Relaxed point defects in Ti5Re24 (I-43m)

Each is one defect in a periodic cell, named by the atoms that it adds and removes. Nearby atoms may have rearranged, and its site needn't be the most stable one. Unless it was free, the lattice is the bulk crystal's, which may come from another functional.

One Ti vacancy (Re48Ti9), relaxed in r2SCAN:
57
Lattice="0 0 -9.596 0 9.596 0 9.596 0 0" pbc="T T T"
Ti 0.061 0.061 -9.535
Re 6.141 3.461 -9.211
Re 3.461 6.141 -9.211
Re 6.816 0.884 -8.712
Re 8.713 2.707 -8.712
Re 0.884 6.816 -8.712
Re 2.707 8.713 -8.712
Re 4.351 1.338 -8.258
Re 1.338 4.351 -8.258
Re 8.233 5.19 -8.238
Re 5.19 8.233 -8.238
Ti 7.837 7.837 -7.842
Re 3.896 3.896 -7.538
Re 5.664 5.664 -7.538
Re 8.713 0.884 -6.889
Re 0.884 8.713 -6.889
Ti 6.539 3.027 -6.569
Ti 3.027 6.539 -6.569
Re 9.199 3.432 -6.164
Re 3.432 9.199 -6.164
Re 6.141 0.385 -6.135
Re 0.385 6.141 -6.135
Re 3.896 2.058 -5.7
Re 2.058 3.896 -5.7
Re 7.516 5.675 -5.682
Re 5.675 7.516 -5.682
Re 1.338 1.338 -5.245
Re 8.247 8.247 -5.195
Ti 4.796 4.796 -4.8
Re 8.233 1.358 -4.406
Re 1.358 8.233 -4.406
Re 5.664 2.058 -3.932
Re 7.516 3.914 -3.921
Re 2.058 5.664 -3.932
Re 3.914 7.516 -3.921
Re 3.461 0.385 -3.455
Re 0.385 3.461 -3.455
Re 9.193 6.152 -3.444
Re 6.152 9.193 -3.444
Ti 3.027 3.027 -3.057
Ti 6.555 6.555 -3.041
Re 0.884 0.884 -2.78
Re 8.722 8.722 -2.729
Re 5.675 3.914 -2.08
Re 3.914 5.675 -2.08
Ti 7.837 1.754 -1.759
Ti 1.754 7.837 -1.759
Re 5.19 1.358 -1.363
Re 1.358 5.19 -1.363
Re 8.247 4.401 -1.349
Re 4.401 8.247 -1.349
Re 2.707 0.884 -0.883
Re 0.884 2.707 -0.883
Re 8.722 6.867 -0.874
Re 6.867 8.722 -0.874
Re 3.432 3.432 -0.397
Re 6.152 6.152 -0.403

One Re vacancy (Re47Ti10), relaxed in r2SCAN:
57
Lattice="0 0 -9.596 0 9.596 0 9.596 0 0" pbc="T T T"
Re 6.144 3.446 -9.189
Re 3.446 6.144 -9.189
Re 6.876 0.881 -8.71
Re 8.72 2.731 -8.729
Re 0.881 6.876 -8.71
Re 2.731 8.72 -8.729
Re 8.249 5.196 -8.257
Re 5.196 8.249 -8.257
Re 4.391 1.346 -8.24
Re 1.346 4.391 -8.24
Ti 7.842 7.842 -7.847
Ti 1.749 1.749 -7.672
Re 3.899 3.899 -7.513
Re 5.657 5.657 -7.54
Re 8.717 0.882 -6.863
Re 0.882 8.717 -6.863
Ti 6.526 3.018 -6.545
Ti 3.018 6.526 -6.545
Re 6.143 0.391 -6.162
Re 0.391 6.143 -6.162
Re 9.207 3.411 -6.15
Re 3.411 9.207 -6.15
Re 7.521 5.67 -5.702
Re 5.67 7.521 -5.702
Re 3.865 2.046 -5.615
Re 2.046 3.865 -5.615
Re 8.239 8.239 -5.189
Ti 4.79 4.79 -4.786
Re 8.256 1.377 -4.407
Re 1.377 8.256 -4.407
Re 5.683 2.063 -3.902
Re 7.506 3.943 -3.931
Re 2.063 5.683 -3.902
Re 3.943 7.506 -3.931
Re 3.464 0.36 -3.486
Re 0.36 3.464 -3.486
Re 9.198 6.161 -3.434
Re 6.161 9.198 -3.434
Ti 3.021 3.021 -3.028
Ti 6.579 6.579 -3.049
Re 0.952 0.952 -2.825
Re 8.78 8.78 -2.769
Re 5.677 3.92 -2.063
Re 3.92 5.677 -2.063
Ti 7.845 1.781 -1.767
Ti 1.781 7.845 -1.767
Re 5.191 1.358 -1.347
Re 8.247 4.417 -1.346
Re 1.358 5.191 -1.347
Re 4.417 8.247 -1.346
Re 2.73 0.884 -0.886
Re 0.884 2.73 -0.886
Re 8.727 6.893 -0.892
Re 6.893 8.727 -0.892
Re 3.457 3.457 -0.386
Re 6.155 6.155 -0.399
Ti 0.026 0.026 -0.014

Cu in place of one Ti atom (CuRe48Ti9), relaxed in r2SCAN:
58
Lattice="0 0 -9.596 0 9.596 0 9.596 0 0" pbc="T T T"
Ti 0.019 0.019 -9.577
Re 6.157 3.465 -9.202
Re 3.465 6.157 -9.202
Re 6.849 0.882 -8.714
Re 8.726 2.723 -8.702
Re 0.882 6.849 -8.714
Re 2.723 8.726 -8.702
Re 4.402 1.351 -8.245
Re 1.351 4.402 -8.245
Re 8.244 5.196 -8.231
Re 5.196 8.244 -8.231
Cu 1.617 1.617 -7.979
Ti 7.842 7.842 -7.836
Re 3.909 3.909 -7.527
Re 5.669 5.669 -7.527
Re 8.726 0.894 -6.873
Re 0.894 8.726 -6.873
Ti 6.551 3.036 -6.56
Ti 3.036 6.551 -6.56
Re 9.208 3.444 -6.152
Re 3.444 9.208 -6.152
Re 6.157 0.393 -6.131
Re 0.393 6.157 -6.131
Re 3.909 2.069 -5.687
Re 2.069 3.909 -5.687
Re 7.527 5.682 -5.676
Re 5.682 7.527 -5.676
Re 1.351 1.351 -5.194
Re 8.253 8.253 -5.2
Ti 4.809 4.809 -4.787
Re 8.244 1.365 -4.4
Re 1.365 8.244 -4.4
Re 5.669 2.069 -3.927
Re 7.527 3.92 -3.914
Re 2.069 5.669 -3.927
Re 3.92 7.527 -3.914
Re 3.465 0.393 -3.439
Re 0.393 3.465 -3.439
Re 9.203 6.154 -3.442
Re 6.154 9.203 -3.442
Ti 3.036 3.036 -3.045
Ti 6.564 6.564 -3.032
Re 0.882 0.882 -2.747
Re 8.721 8.721 -2.729
Re 5.682 3.92 -2.069
Re 3.92 5.682 -2.069
Ti 7.842 1.76 -1.754
Ti 1.76 7.842 -1.754
Re 5.196 1.365 -1.352
Re 1.365 5.196 -1.352
Re 8.253 4.396 -1.343
Re 4.396 8.253 -1.343
Re 2.723 0.894 -0.87
Re 0.894 2.723 -0.87
Re 8.721 6.867 -0.875
Re 6.867 8.721 -0.875
Re 3.444 3.444 -0.388
Re 6.154 6.154 -0.392

Cu in place of one Re atom (CuRe47Ti10), relaxed in r2SCAN:
58
Lattice="0 0 -9.596 0 9.596 0 9.596 0 0" pbc="T T T"
Ti 0.01 0.008 -9.579
Re 6.152 3.445 -9.197
Re 3.447 6.15 -9.197
Re 6.877 0.883 -8.707
Re 8.721 2.733 -8.723
Re 0.885 6.875 -8.708
Re 2.734 8.719 -8.724
Re 8.249 5.194 -8.252
Re 5.196 8.248 -8.252
Re 4.401 1.348 -8.236
Re 1.35 4.399 -8.236
Ti 1.779 1.777 -7.806
Ti 7.846 7.844 -7.836
Re 3.918 3.916 -7.525
Re 5.671 5.67 -7.537
Re 8.723 0.883 -6.853
Re 0.885 8.721 -6.853
Ti 6.556 3.029 -6.551
Ti 3.031 6.553 -6.551
Re 6.166 0.391 -6.153
Re 9.22 3.422 -6.154
Re 0.393 6.164 -6.152
Re 3.424 9.217 -6.154
Re 7.522 5.659 -5.693
Re 5.66 7.52 -5.692
Re 3.915 2.071 -5.648
Re 2.074 3.912 -5.648
Cu 1.375 1.373 -5.193
Re 8.219 8.217 -5.185
Ti 4.8 4.798 -4.785
Re 8.274 1.35 -4.394
Re 1.352 8.272 -4.394
Re 5.687 2.069 -3.909
Re 7.526 3.922 -3.926
Re 2.071 5.684 -3.909
Re 3.924 7.524 -3.926
Re 3.427 0.381 -3.48
Re 0.383 3.425 -3.48
Re 9.209 6.147 -3.444
Re 6.149 9.207 -3.444
Ti 3.025 3.023 -3.037
Ti 6.579 6.578 -3.046
Re 0.902 0.9 -2.709
Re 8.74 8.738 -2.742
Re 5.68 3.924 -2.067
Re 3.926 5.678 -2.067
Ti 7.839 1.771 -1.753
Ti 1.773 7.837 -1.753
Re 5.192 1.36 -1.361
Re 8.255 4.411 -1.356
Re 1.361 5.19 -1.36
Re 4.413 8.253 -1.356
Re 2.741 0.881 -0.872
Re 0.883 2.739 -0.872
Re 8.729 6.877 -0.881
Re 6.879 8.728 -0.882
Re 3.459 3.457 -0.393
Re 6.158 6.157 -0.398
